Relaxed structures from a DFT study of an adlayer of CH3CH(CH2)CH3 on Al/Sc-terminated Al3Sc(111)

They can include metastable forms and reference structures, such as a clean host or a free molecule. Learned potentials proposed many of the starting structures, and made any amorphous part.

A slab (Al48C12H27Sc16), relaxed in rev-vdW-DF2 with the first 32 atoms held:
103
Lattice="11.5808 0 0 -5.7904 10.0292 0 0 0 27.5" pbc="T T F"
Sc 0 0 6
Al 2.895 0 6
Sc 5.79 0 6
Al 8.686 0 6
Al -1.448 2.507 6
Al 1.448 2.507 6
Al 4.343 2.507 6
Al 7.238 2.507 6
Sc -2.895 5.015 6
Al 0 5.015 6
Sc 2.895 5.015 6
Al 5.79 5.015 6
Al -4.343 7.522 6
Al -1.448 7.522 6
Al 1.448 7.522 6
Al 4.343 7.522 6
Al 1.448 0.836 8.364
Al 4.343 0.836 8.364
Al 7.238 0.836 8.364
Al 10.133 0.836 8.364
Sc 0 3.343 8.364
Al 2.895 3.343 8.364
Sc 5.79 3.343 8.364
Al 8.686 3.343 8.364
Al -1.448 5.85 8.364
Al 1.448 5.85 8.364
Al 4.343 5.85 8.364
Al 7.238 5.85 8.364
Sc -2.895 8.358 8.364
Al 0 8.358 8.364
Sc 2.895 8.358 8.364
Al 5.79 8.358 8.364
Al 0.01 1.645 10.725
Al 5.807 1.677 10.704
Al 1.43 4.193 10.739
Al 7.248 4.208 10.728
Sc 0.001 6.707 10.707
Al 2.899 6.69 10.742
Sc 5.814 6.733 10.742
Al -1.457 9.207 10.746
Al 4.32 9.205 10.749
Sc 2.907 1.716 10.753
Sc 8.685 1.692 10.775
Al -1.384 4.143 10.799
Al 4.41 4.163 10.796
Al -2.86 6.694 10.751
Al -4.281 9.177 10.799
Al 1.5 9.167 10.767
Sc 0.003 10.005 13.031
Al 2.963 0.015 13.125
Al 1.268 2.475 13.08
Al 7.066 2.496 13.074
Sc -2.841 4.937 13.096
Sc 2.917 4.935 13.089
Al 5.9 5.043 13.09
Al 4.196 7.492 13.068
Sc 5.796 9.927 13.105
Al 0.069 5.038 13.153
Al -1.476 7.5 13.231
Al 1.446 7.507 13.286
Al 2.9 9.979 13.257
Al 10.108 2.419 13.382
Al 4.337 2.472 13.393
Al -4.276 7.476 13.381
C 9.41 3.375 15.142
C 3.803 3.562 15.144
H 3.486 4.644 15.131
H 8.871 4.361 15.154
C 6.619 8.407 15.16
H 6.13 9.418 15.185
H 8.632 2.674 15.505
H 5.099 6.875 15.463
H 4.827 3.651 15.562
H -3.985 8.613 15.638
H 1.961 2.566 15.725
H -0.136 3.837 15.748
H 3.802 0.877 15.958
H -0.495 1.381 16.096
H 7.321 5.923 16.139
C 5.792 7.482 16.086
C 2.917 2.866 16.2
C -1.071 3.483 16.227
H 4.219 8.934 16.51
C 3.581 1.605 16.756
H -1.583 5.512 16.849
C 6.699 6.506 16.837
C -0.8 2.118 16.857
H 2.041 4.723 16.956
C 4.923 8.285 17.057
H 4.534 1.857 17.253
C 2.59 3.846 17.334
C -1.453 4.513 17.295
H 9.873 1.73 17.35
H 6.107 5.797 17.436
H 2.931 1.112 17.494
H 7.375 7.05 17.519
H -0.002 2.177 17.613
H 4.334 7.617 17.705
H 5.548 8.926 17.702
H -2.4 4.234 17.787
H 3.519 4.206 17.809
H 1.978 3.368 18.115
H -0.674 4.586 18.071

A slab (Al48C12H27Sc16), relaxed in rev-vdW-DF2 with the first 32 atoms held:
103
Lattice="11.5808 0 0 -5.7904 10.0292 0 0 0 27.5" pbc="T T F"
Sc 0 0 6
Al 2.895 0 6
Sc 5.79 0 6
Al 8.686 0 6
Al -1.448 2.507 6
Al 1.448 2.507 6
Al 4.343 2.507 6
Al 7.238 2.507 6
Sc -2.895 5.015 6
Al 0 5.015 6
Sc 2.895 5.015 6
Al 5.79 5.015 6
Al -4.343 7.522 6
Al -1.448 7.522 6
Al 1.448 7.522 6
Al 4.343 7.522 6
Al 1.448 0.836 8.364
Al 4.343 0.836 8.364
Al 7.238 0.836 8.364
Al 10.133 0.836 8.364
Sc 0 3.343 8.364
Al 2.895 3.343 8.364
Sc 5.79 3.343 8.364
Al 8.686 3.343 8.364
Al -1.448 5.85 8.364
Al 1.448 5.85 8.364
Al 4.343 5.85 8.364
Al 7.238 5.85 8.364
Sc -2.895 8.358 8.364
Al 0 8.358 8.364
Sc 2.895 8.358 8.364
Al 5.79 8.358 8.364
Al -0.01 1.673 10.747
Sc 2.888 1.693 10.702
Sc 8.662 1.712 10.746
Al -1.432 4.186 10.747
Al 4.341 4.186 10.743
Al -2.907 6.651 10.71
Al 2.874 6.691 10.708
Sc 5.774 6.723 10.744
Al -4.342 9.208 10.73
Al 1.434 9.221 10.737
Al 5.752 1.675 10.754
Al 1.39 4.149 10.775
Al 7.168 4.152 10.806
Sc -0.005 6.707 10.784
Al -1.517 9.155 10.807
Al 4.267 9.172 10.81
Sc 2.887 4.986 13.04
Al -4.156 7.474 13.04
Al 2.818 0.016 13.121
Al 8.583 0.025 13.126
Al -1.31 2.467 13.091
Sc 8.678 4.908 13.103
Al 5.702 5.03 13.115
Al 1.617 7.518 13.079
Sc -0.055 9.947 13.109
Sc 5.771 9.938 13.098
Al 4.371 2.49 13.226
Al 1.453 2.482 13.281
Al -0.017 4.951 13.258
Al 7.179 2.452 13.369
Al -1.42 7.424 13.39
Al 4.353 7.477 13.364
C 7.799 3.438 15.146
C 5.158 8.377 15.115
H 5.868 9.251 15.127
H 8.335 4.425 15.167
C -0.795 8.395 15.164
H -0.2 9.348 15.178
H 5.824 7.555 15.454
H 9.232 1.851 15.577
H 6.814 3.699 15.576
H -0.068 7.663 15.573
H -2.825 8.987 15.66
H 3.336 9.306 15.841
H 2.952 6.834 15.937
C 8.542 2.513 16.142
H -2.641 6.521 16.054
H 6.942 1.029 16.182
C -1.938 8.584 16.191
C 4.136 8.651 16.242
H -1.426 3.917 16.584
C 3.484 7.362 16.745
H 4.445 0.56 16.817
C -2.339 7.251 16.822
C 7.545 1.625 16.886
H 11.024 0.327 17.063
C 9.397 3.324 17.121
H 4.246 6.675 17.152
C -1.554 9.605 17.266
H -1.497 6.816 17.386
C 4.82 9.391 17.398
H 6.852 2.24 17.485
H -3.184 7.382 17.516
H 2.757 7.577 17.544
H 8.058 0.929 17.567
H 8.769 4.019 17.702
H 9.921 2.663 17.831
H 5.652 8.789 17.8
H -0.651 9.28 17.81
H -2.366 9.731 17.999
H 4.118 9.586 18.223

A slab (Al48C16H36Sc16), relaxed in rev-vdW-DF2 with the first 32 atoms held:
116
Lattice="11.5808 0 0 -5.7904 10.0292 0 0 0 27.5" pbc="T T F"
Sc 0 0 6
Al 2.895 0 6
Sc 5.79 0 6
Al 8.686 0 6
Al -1.448 2.507 6
Al 1.448 2.507 6
Al 4.343 2.507 6
Al 7.238 2.507 6
Sc -2.895 5.015 6
Al 0 5.015 6
Sc 2.895 5.015 6
Al 5.79 5.015 6
Al -4.343 7.522 6
Al -1.448 7.522 6
Al 1.448 7.522 6
Al 4.343 7.522 6
Al 1.448 0.836 8.364
Al 4.343 0.836 8.364
Al 7.238 0.836 8.364
Al 10.133 0.836 8.364
Sc 0 3.343 8.364
Al 2.895 3.343 8.364
Sc 5.79 3.343 8.364
Al 8.686 3.343 8.364
Al -1.448 5.85 8.364
Al 1.448 5.85 8.364
Al 4.343 5.85 8.364
Al 7.238 5.85 8.364
Sc -2.895 8.358 8.364
Al 0 8.358 8.364
Sc 2.895 8.358 8.364
Al 5.79 8.358 8.364
Al -0.027 1.655 10.719
Al 5.763 1.655 10.719
Al -1.452 4.199 10.731
Al 4.338 4.199 10.731
Al -2.924 6.666 10.71
Al 2.867 6.666 10.71
Al -4.35 9.216 10.732
Al 1.44 9.216 10.732
Sc 2.879 1.71 10.756
Sc 8.669 1.71 10.756
Al 1.369 4.146 10.806
Al 7.16 4.146 10.806
Sc -0.021 6.725 10.751
Sc 5.769 6.725 10.751
Al -1.525 9.162 10.805
Al 4.266 9.162 10.805
Al -1.281 2.469 13.076
Al 4.509 2.469 13.076
Sc 2.872 4.907 13.094
Sc 8.662 4.907 13.094
Al -0.093 5.023 13.13
Al 5.698 5.023 13.13
Al -4.184 7.471 13.056
Al 1.607 7.471 13.056
Sc -0.031 9.922 13.101
Sc 5.76 9.922 13.101
Al -2.987 10.022 13.123
Al 2.803 10.022 13.123
Al 1.444 2.421 13.384
Al 7.235 2.421 13.384
Al -1.453 7.44 13.377
Al 4.337 7.44 13.377
C 2.04 3.438 15.151
C 7.83 3.438 15.151
H 2.598 4.412 15.163
H 8.388 4.412 15.163
C -0.734 8.339 15.154
C 5.057 8.339 15.154
H -0.107 9.274 15.164
H 5.684 9.274 15.164
H -0.011 7.573 15.507
H 5.779 7.573 15.507
H 3.465 1.849 15.609
H 9.255 1.849 15.609
H 1.059 3.719 15.579
H 6.849 3.719 15.579
H -2.883 6.678 15.899
H 2.909 6.678 15.899
H -2.616 9.163 15.852
H 3.174 9.163 15.852
H 1.163 1.044 16.179
H 6.953 1.044 16.179
C 2.769 2.516 16.161
C 8.559 2.516 16.161
C -1.795 8.541 16.262
C 3.996 8.541 16.262
H -1.416 3.921 16.622
H 4.375 3.92 16.622
C -2.391 7.214 16.728
C 3.4 7.213 16.728
C 1.757 1.637 16.894
C 7.547 1.637 16.894
H -1.605 6.555 17.135
H 4.187 6.555 17.135
H 4.947 0.265 17.162
H 10.738 0.265 17.162
C 3.609 3.328 17.151
C 9.4 3.329 17.151
H 1.057 2.26 17.477
H 6.848 2.26 17.478
H -3.142 7.376 17.517
H 2.649 7.376 17.517
C -1.183 9.289 17.453
C 4.608 9.289 17.453
H 2.251 0.94 17.586
H 8.042 0.94 17.586
H 2.973 4.027 17.719
H 8.763 4.027 17.719
H -0.31 8.739 17.846
H 5.481 8.739 17.845
H 4.121 2.671 17.872
H 9.912 2.671 17.872
H -1.909 9.396 18.274
H 3.882 9.396 18.274

A slab (Al48C16H36Sc16), relaxed in rev-vdW-DF2 with the first 32 atoms held:
116
Lattice="11.5808 0 0 -5.7904 10.0292 0 0 0 27.5" pbc="T T F"
Sc 0 0 6
Al 2.895 0 6
Sc 5.79 0 6
Al 8.686 0 6
Al -1.448 2.507 6
Al 1.448 2.507 6
Al 4.343 2.507 6
Al 7.238 2.507 6
Sc -2.895 5.015 6
Al 0 5.015 6
Sc 2.895 5.015 6
Al 5.79 5.015 6
Al -4.343 7.522 6
Al -1.448 7.522 6
Al 1.448 7.522 6
Al 4.343 7.522 6
Al 1.448 0.836 8.364
Al 4.343 0.836 8.364
Al 7.238 0.836 8.364
Al 10.133 0.836 8.364
Sc 0 3.343 8.364
Al 2.895 3.343 8.364
Sc 5.79 3.343 8.364
Al 8.686 3.343 8.364
Al -1.448 5.85 8.364
Al 1.448 5.85 8.364
Al 4.343 5.85 8.364
Al 7.238 5.85 8.364
Sc -2.895 8.358 8.364
Al 0 8.358 8.364
Sc 2.895 8.358 8.364
Al 5.79 8.358 8.364
Al -0.027 1.655 10.719
Al 5.763 1.655 10.718
Al -1.452 4.199 10.73
Al 4.338 4.199 10.73
Al -2.924 6.667 10.71
Al 2.867 6.667 10.71
Al -4.35 9.216 10.732
Al 1.44 9.216 10.732
Sc 2.879 1.711 10.756
Sc 8.669 1.711 10.756
Al 1.369 4.147 10.806
Al 7.159 4.147 10.806
Sc -0.021 6.725 10.751
Sc 5.77 6.725 10.751
Al -1.525 9.163 10.805
Al 4.266 9.163 10.805
Al -1.281 2.47 13.076
Al 4.509 2.47 13.076
Sc 2.872 4.908 13.093
Sc 8.662 4.908 13.093
Al -0.093 5.024 13.129
Al 5.697 5.024 13.13
Al -4.183 7.473 13.055
Al 1.607 7.473 13.055
Sc -0.03 9.924 13.101
Sc 5.76 9.924 13.101
Al -2.987 10.023 13.123
Al 2.804 10.023 13.123
Al 1.445 2.423 13.385
Al 7.235 2.423 13.384
Al -1.453 7.441 13.378
Al 4.337 7.442 13.378
C 7.828 3.442 15.15
C 2.04 3.444 15.15
H 2.587 4.424 15.16
H 8.378 4.421 15.161
C -0.732 8.341 15.153
C 5.06 8.345 15.153
H -0.098 9.271 15.163
H 5.697 9.272 15.162
H -0.014 7.571 15.507
H 5.775 7.573 15.508
H 3.483 1.873 15.612
H 9.267 1.867 15.611
H 1.057 3.717 15.579
H 6.845 3.718 15.577
H -2.608 9.18 15.85
H 3.186 9.19 15.848
H -2.895 6.697 15.898
H 2.893 6.708 15.901
H 1.194 1.035 16.178
H 6.973 1.037 16.174
C 2.778 2.531 16.162
C 8.562 2.527 16.162
C -1.791 8.552 16.26
C 4.001 8.56 16.26
H -1.428 3.947 16.629
H 4.364 3.957 16.627
C -2.399 7.229 16.726
C 3.389 7.24 16.728
C 1.775 1.64 16.893
C 7.556 1.638 16.891
H -1.619 6.565 17.135
H 4.168 6.575 17.139
H 4.962 0.269 17.16
H 10.759 0.277 17.157
C 9.391 3.348 17.155
C 3.605 3.355 17.154
C 4.62 9.304 17.449
H 1.063 2.255 17.47
H 6.847 2.255 17.469
H -3.15 7.399 17.515
H 2.639 7.414 17.516
C -1.174 9.295 17.451
H 8.055 0.948 17.587
H 2.276 0.954 17.591
H 2.958 4.046 17.72
H 8.745 4.04 17.72
H -0.305 8.739 17.844
H 5.488 8.747 17.842
H 4.123 2.705 17.877
H 9.907 2.695 17.878
H -1.899 9.407 18.273
H 3.896 9.419 18.271

A slab (Al48C16H36Sc16), relaxed in rev-vdW-DF2 with the first 32 atoms held:
116
Lattice="11.5808 0 0 -5.7904 10.0292 0 0 0 27.5" pbc="T T F"
Sc 0 0 6
Al 2.895 0 6
Sc 5.79 0 6
Al 8.686 0 6
Al -1.448 2.507 6
Al 1.448 2.507 6
Al 4.343 2.507 6
Al 7.238 2.507 6
Sc -2.895 5.015 6
Al 0 5.015 6
Sc 2.895 5.015 6
Al 5.79 5.015 6
Al -4.343 7.522 6
Al -1.448 7.522 6
Al 1.448 7.522 6
Al 4.343 7.522 6
Al 1.448 0.836 8.364
Al 4.343 0.836 8.364
Al 7.238 0.836 8.364
Al 10.133 0.836 8.364
Sc 0 3.343 8.364
Al 2.895 3.343 8.364
Sc 5.79 3.343 8.364
Al 8.686 3.343 8.364
Al -1.448 5.85 8.364
Al 1.448 5.85 8.364
Al 4.343 5.85 8.364
Al 7.238 5.85 8.364
Sc -2.895 8.358 8.364
Al 0 8.358 8.364
Sc 2.895 8.358 8.364
Al 5.79 8.358 8.364
Al 0.023 1.656 10.717
Al 5.813 1.656 10.717
Al 1.442 4.202 10.733
Al 7.232 4.202 10.733
Al -2.873 6.67 10.716
Al 2.918 6.67 10.716
Al -1.453 9.217 10.733
Al 4.337 9.217 10.733
Sc 2.908 1.713 10.752
Sc 8.698 1.713 10.752
Al -1.379 4.151 10.796
Al 4.412 4.151 10.796
Sc 0.013 6.728 10.751
Sc 5.803 6.728 10.752
Al -4.274 9.166 10.796
Al 1.516 9.166 10.797
Al 2.978 0.007 13.121
Al 8.768 0.007 13.121
Al 1.277 2.469 13.068
Al 7.068 2.469 13.069
Sc 2.915 4.911 13.093
Sc 8.706 4.911 13.093
Al 0.083 5.022 13.121
Al 5.873 5.022 13.121
Al -1.618 7.484 13.068
Al 4.172 7.484 13.068
Sc 0.02 9.925 13.094
Sc 5.81 9.926 13.094
Al 4.358 2.435 13.388
Al 10.148 2.435 13.389
Al 1.462 7.449 13.387
Al 7.253 7.45 13.387
C 3.72 3.421 15.155
C 9.51 3.423 15.155
H 3.112 4.366 15.175
H 8.899 4.366 15.175
C 0.824 8.434 15.155
C 6.615 8.435 15.155
H 0.219 9.38 15.176
H 6.008 9.381 15.175
H 2.471 1.67 15.53
H 8.266 1.669 15.534
H -0.425 6.683 15.526
H 5.364 6.685 15.528
H -1.107 3.742 15.595
H 4.684 3.737 15.595
H -4.002 8.749 15.595
H 1.789 8.747 15.596
C 3.024 2.428 16.125
C 8.817 2.43 16.127
C 0.126 7.441 16.122
C 5.918 7.443 16.123
H 4.827 1.212 16.328
H 10.623 1.219 16.332
H 1.928 6.225 16.331
H 7.718 6.224 16.328
H 1.22 3.619 16.417
H 7.01 3.616 16.418
H -1.679 8.632 16.409
H 4.115 8.636 16.414
C 4.065 1.69 16.965
C 9.86 1.696 16.968
C 1.998 3.124 17.02
C 7.79 3.124 17.022
C 1.165 6.704 16.966
C 6.957 6.704 16.964
C -0.903 8.136 17.015
C 4.891 8.139 17.018
H 3.596 0.908 17.581
H 9.394 0.914 17.587
H -1.204 2.404 17.64
H 4.583 2.394 17.638
H 2.484 3.892 17.646
H 8.273 3.894 17.646
H 0.694 5.921 17.581
H 6.487 5.922 17.581
H -4.105 7.407 17.637
H 1.681 7.408 17.64
H -0.42 8.903 17.643
H 5.377 8.906 17.645
H 1.503 2.4 17.688
H 7.296 2.4 17.69
H -1.401 7.411 17.679
H 4.394 7.415 17.684

A slab (Al48C16H36Sc16), relaxed in rev-vdW-DF2 with the first 32 atoms held:
116
Lattice="11.5808 0 0 -5.7904 10.0292 0 0 0 27.5" pbc="T T F"
Sc 0 0 6
Al 2.895 0 6
Sc 5.79 0 6
Al 8.686 0 6
Al -1.448 2.507 6
Al 1.448 2.507 6
Al 4.343 2.507 6
Al 7.238 2.507 6
Sc -2.895 5.015 6
Al 0 5.015 6
Sc 2.895 5.015 6
Al 5.79 5.015 6
Al -4.343 7.522 6
Al -1.448 7.522 6
Al 1.448 7.522 6
Al 4.343 7.522 6
Al 1.448 0.836 8.364
Al 4.343 0.836 8.364
Al 7.238 0.836 8.364
Al 10.133 0.836 8.364
Sc 0 3.343 8.364
Al 2.895 3.343 8.364
Sc 5.79 3.343 8.364
Al 8.686 3.343 8.364
Al -1.448 5.85 8.364
Al 1.448 5.85 8.364
Al 4.343 5.85 8.364
Al 7.238 5.85 8.364
Sc -2.895 8.358 8.364
Al 0 8.358 8.364
Sc 2.895 8.358 8.364
Al 5.79 8.358 8.364
Al -0.028 1.656 10.718
Sc 2.88 1.71 10.744
Al 5.765 1.652 10.713
Al -1.448 4.199 10.738
Al 4.333 4.202 10.728
Al -2.92 6.661 10.707
Al 2.864 6.672 10.72
Sc 5.772 6.725 10.745
Al -4.349 9.217 10.727
Al 1.443 9.214 10.736
Sc 8.669 1.711 10.758
Al 1.369 4.148 10.809
Al 7.159 4.146 10.806
Sc -0.018 6.724 10.76
Al -1.525 9.161 10.804
Al 4.265 9.163 10.804
Al -4.176 7.475 13.043
Al 2.81 0.006 13.115
Al -1.284 2.465 13.09
Al 4.507 2.458 13.063
Sc 2.863 4.911 13.101
Sc 8.659 4.909 13.097
Al 5.692 5.021 13.108
Al 1.607 7.471 13.09
Sc -0.033 9.923 13.097
Sc 5.763 9.926 13.094
Al 2.807 10.024 13.133
Al -0.087 5.02 13.157
Al 1.456 2.415 13.365
Al 7.231 2.421 13.383
Al -1.451 7.436 13.383
Al 4.348 7.441 13.37
C 2.178 3.343 15.129
C 5.101 8.352 15.134
C 7.758 3.45 15.159
H 2.59 4.385 15.169
H 8.333 4.415 15.165
C -0.805 8.385 15.161
H -0.211 9.339 15.169
H 5.58 9.37 15.157
H 3.034 2.718 15.448
H 6.766 3.756 15.544
H 5.925 7.681 15.454
H -0.077 7.651 15.563
H -2.809 9.033 15.693
H 9.27 2.003 15.76
H 0.087 3.296 15.754
H 3.098 8.784 15.863
H 7.049 0.885 16.016
H 3.454 6.295 15.997
H -2.711 6.549 16.018
C 8.434 2.562 16.23
C 1.087 3.277 16.233
C -1.933 8.582 16.203
H 1.18 1.097 16.348
C 4.047 8.379 16.268
H 1.018 5.425 16.62
C 7.44 1.551 16.802
C 3.782 6.973 16.801
C -2.374 7.247 16.801
H 4.525 0.515 16.887
C 1.216 1.972 17.018
H -1.823 4.139 16.962
H 10.398 0.304 17.062
C 1.163 4.482 17.174
H 4.7 6.546 17.242
H 6.582 2.074 17.258
H -1.541 6.768 17.344
C -1.498 9.552 17.306
C 9.018 3.424 17.354
C 4.502 9.295 17.408
H -3.207 7.388 17.509
H 7.907 0.925 17.577
H 2.179 1.943 17.554
H 3.001 6.985 17.576
H 2.148 4.527 17.668
H 0.411 1.872 17.761
H 5.481 8.969 17.8
H -0.595 9.18 17.82
H 8.22 4.003 17.85
H 0.391 4.423 17.957
H 9.512 2.803 18.119
H -2.292 9.677 18.059
H 3.782 9.281 18.242

A slab (Al48C20H45Sc16), relaxed in rev-vdW-DF2 with the first 32 atoms held:
129
Lattice="11.5808 0 0 -5.7904 10.0292 0 0 0 27.5" pbc="T T F"
Sc 0 0 6
Al 2.895 0 6
Sc 5.79 0 6
Al 8.686 0 6
Al -1.448 2.507 6
Al 1.448 2.507 6
Al 4.343 2.507 6
Al 7.238 2.507 6
Sc -2.895 5.015 6
Al 0 5.015 6
Sc 2.895 5.015 6
Al 5.79 5.015 6
Al -4.343 7.522 6
Al -1.448 7.522 6
Al 1.448 7.522 6
Al 4.343 7.522 6
Al 1.448 0.836 8.364
Al 4.343 0.836 8.364
Al 7.238 0.836 8.364
Al 10.133 0.836 8.364
Sc 0 3.343 8.364
Al 2.895 3.343 8.364
Sc 5.79 3.343 8.364
Al 8.686 3.343 8.364
Al -1.448 5.85 8.364
Al 1.448 5.85 8.364
Al 4.343 5.85 8.364
Al 7.238 5.85 8.364
Sc -2.895 8.358 8.364
Al 0 8.358 8.364
Sc 2.895 8.358 8.364
Al 5.79 8.358 8.364
Sc 8.688 1.684 10.638
Al -0.031 1.645 10.737
Sc 2.881 1.653 10.745
Al 1.406 4.166 10.736
Al 4.331 4.15 10.748
Al -2.888 6.646 10.704
Al 2.909 6.651 10.696
Al -4.365 9.197 10.748
Al 1.442 9.21 10.714
Al 5.764 1.634 10.763
Al 7.173 4.139 10.786
Al -1.451 4.168 10.752
Sc 0.017 6.68 10.81
Sc 5.795 6.665 10.837
Al -1.493 9.143 10.834
Al 4.297 9.152 10.825
Al 7.235 2.444 13.05
Al 1.33 2.567 12.95
Al -4.131 7.609 12.976
Al 1.657 7.611 12.972
Al 8.644 0.066 13.052
Sc 2.841 5.01 13.079
Sc 8.623 5 13.09
Al 4.39 2.538 13.168
Al 10.118 2.527 13.172
Sc -0.028 9.96 13.191
Sc 5.78 9.995 13.194
Al -1.398 7.487 13.253
Al 2.825 0.157 13.416
Al -0.047 4.984 13.399
Al 5.748 4.991 13.396
Al 4.344 7.492 13.365
C 4.926 8.417 15.146
H 6.727 0.6 15.194
H 2.301 1.748 15.245
C 6.904 5.013 15.184
H 8.025 4.958 15.187
C 1.062 5.244 15.183
H 2.187 5.267 15.166
C -0.936 8.338 15.165
H 5.755 9.153 15.213
C 1.933 0.7 15.289
H 0.827 0.845 15.338
H -1.127 7.266 15.404
H 0.819 6.274 15.504
H -1.879 8.811 15.458
H 2.878 9.005 15.529
H 6.267 2.981 15.568
H 6.71 5.999 15.646
H 5.433 7.529 15.567
H -1.385 3.929 15.781
H 1.099 8.275 15.894
H 0.984 3.264 16.041
H 4.325 4.516 15.998
C 6.204 0.262 16.119
H 10.044 0.974 16.06
C 3.804 8.861 16.119
H 5.275 0.844 16.223
C 6.413 3.911 16.153
H -3.742 8.056 16.175
C 0.157 8.786 16.159
C 0.695 4.288 16.34
H 3.497 0.113 16.623
C -0.799 4.279 16.646
C 2.398 0.143 16.657
H 3.278 6.819 16.668
C 9.887 0.17 16.802
H 8.349 3.165 16.823
C 5.071 4.28 16.775
H 6.886 0.572 16.925
H -1.163 5.287 16.911
C -3.881 8.764 17.007
C 7.435 3.603 17.249
C 3.535 7.771 17.155
H -4.948 8.766 17.269
H 10.784 0.107 17.436
H 9.048 0.474 17.449
H 4.678 3.447 17.381
H 5.171 5.161 17.431
H -1.018 3.613 17.496
H 2.55 4.617 17.468
H 2.553 2.091 17.631
C 1.463 4.657 17.617
C -0.211 8.377 17.594
H -0.418 7.299 17.666
C 2.057 1.123 17.789
H 7.715 4.519 17.796
H 4.429 7.6 17.778
H 2.707 8.043 17.827
H 0.973 1.308 17.851
H 1.207 5.679 17.936
H -3.332 8.372 17.878
H -1.108 8.914 17.938
H 7.024 2.887 17.98
H 0.606 8.616 18.294
H 1.206 3.974 18.443
H 2.389 0.726 18.763

A slab (Al48C20H45Sc16), relaxed in rev-vdW-DF2 with the first 32 atoms held:
129
Lattice="11.5808 0 0 -5.7904 10.0292 0 0 0 27.5" pbc="T T F"
Sc 0 0 6
Al 2.895 0 6
Sc 5.79 0 6
Al 8.686 0 6
Al -1.448 2.507 6
Al 1.448 2.507 6
Al 4.343 2.507 6
Al 7.238 2.507 6
Sc -2.895 5.015 6
Al 0 5.015 6
Sc 2.895 5.015 6
Al 5.79 5.015 6
Al -4.343 7.522 6
Al -1.448 7.522 6
Al 1.448 7.522 6
Al 4.343 7.522 6
Al 1.448 0.836 8.364
Al 4.343 0.836 8.364
Al 7.238 0.836 8.364
Al 10.133 0.836 8.364
Sc 0 3.343 8.364
Al 2.895 3.343 8.364
Sc 5.79 3.343 8.364
Al 8.686 3.343 8.364
Al -1.448 5.85 8.364
Al 1.448 5.85 8.364
Al 4.343 5.85 8.364
Al 7.238 5.85 8.364
Sc -2.895 8.358 8.364
Al 0 8.358 8.364
Sc 2.895 8.358 8.364
Al 5.79 8.358 8.364
Al -0.012 1.636 10.663
Al 5.783 1.622 10.713
Sc 2.871 1.684 10.732
Al -1.463 4.22 10.718
Al -2.929 6.668 10.742
Al 2.871 6.655 10.726
Sc 5.784 6.666 10.711
Al 1.449 9.199 10.73
Sc 8.687 1.667 10.834
Al 7.186 4.109 10.834
Al 1.375 4.155 10.829
Al 4.337 4.167 10.765
Sc -0.015 6.74 10.751
Al -4.35 9.183 10.751
Al -1.535 9.153 10.801
Al 4.287 9.167 10.751
Al -1.199 2.581 12.932
Al 4.482 2.413 13.003
Al 4.303 7.546 12.989
Al -0.083 5.095 13.127
Al 1.592 7.523 13.097
Sc -0.027 9.926 13.078
Al -2.993 10.026 13.141
Sc 5.724 10.02 13.059
Sc 8.646 4.931 13.157
Sc 2.889 4.951 13.152
Al 5.731 5.124 13.186
Al -4.297 7.532 13.151
Al 1.478 2.425 13.35
Al 7.205 2.437 13.355
Al -1.514 7.469 13.381
Al 2.863 10.021 13.466
H 9.06 3.74 14.99
C 2 3.366 15.14
C 7.953 3.559 15.054
H 1.983 4.487 15.115
H 3.797 5.08 15.12
C 4.907 5.14 15.091
C -0.774 8.354 15.142
H -0.416 9.418 15.136
C 9.847 0.162 15.214
H 7.485 4.55 15.223
H 5.157 9.961 15.153
H 0.114 7.769 15.448
H 9.841 1.212 15.55
H 3.007 3.075 15.492
H 5.194 4.154 15.483
H 4.975 7.2 15.683
H -0.013 2.876 15.815
H 7.333 6.504 15.866
H -2.829 8.397 15.877
H 8.095 1.687 16.05
H 3.608 8.246 15.973
H 5.67 2.211 16.102
H 1.448 9.68 16.086
H 1.476 0.871 16.212
C 5.185 6.225 16.155
C 7.792 2.7 16.334
C 0.993 3.007 16.263
H -1.822 6.098 16.306
C -1.809 8.288 16.296
C 3.587 9.271 16.371
C 6.612 6.318 16.677
H 4.132 0.377 16.797
H 0.618 5.08 16.837
C 1.409 1.702 16.934
C 6.37 2.565 16.878
C 2.166 9.483 16.894
H 3.169 6.185 17.015
C -1.705 6.941 17.009
H -1.789 3.147 17.096
H 6.918 5.409 17.214
H 5.99 3.51 17.29
C 0.906 4.126 17.305
C 4.213 6.017 17.326
H 5.584 9.103 17.274
C -1.603 9.428 17.299
H 2.403 1.825 17.395
C 8.747 3.163 17.442
H 6.696 7.158 17.385
H 1.831 8.577 17.426
H -0.714 6.844 17.483
H 7.906 0.285 17.613
C 4.556 9.383 17.553
H 0.704 1.418 17.727
H 6.355 1.826 17.694
H 4.282 4.981 17.698
H 8.524 4.19 17.769
H 1.88 4.267 17.799
H -2.466 6.842 17.797
H -0.616 9.348 17.783
H 10.368 0.396 17.909
H 0.164 3.892 18.086
H -2.373 9.406 18.087
H 4.433 6.686 18.169
H 8.67 2.505 18.324
H 4.238 8.755 18.399
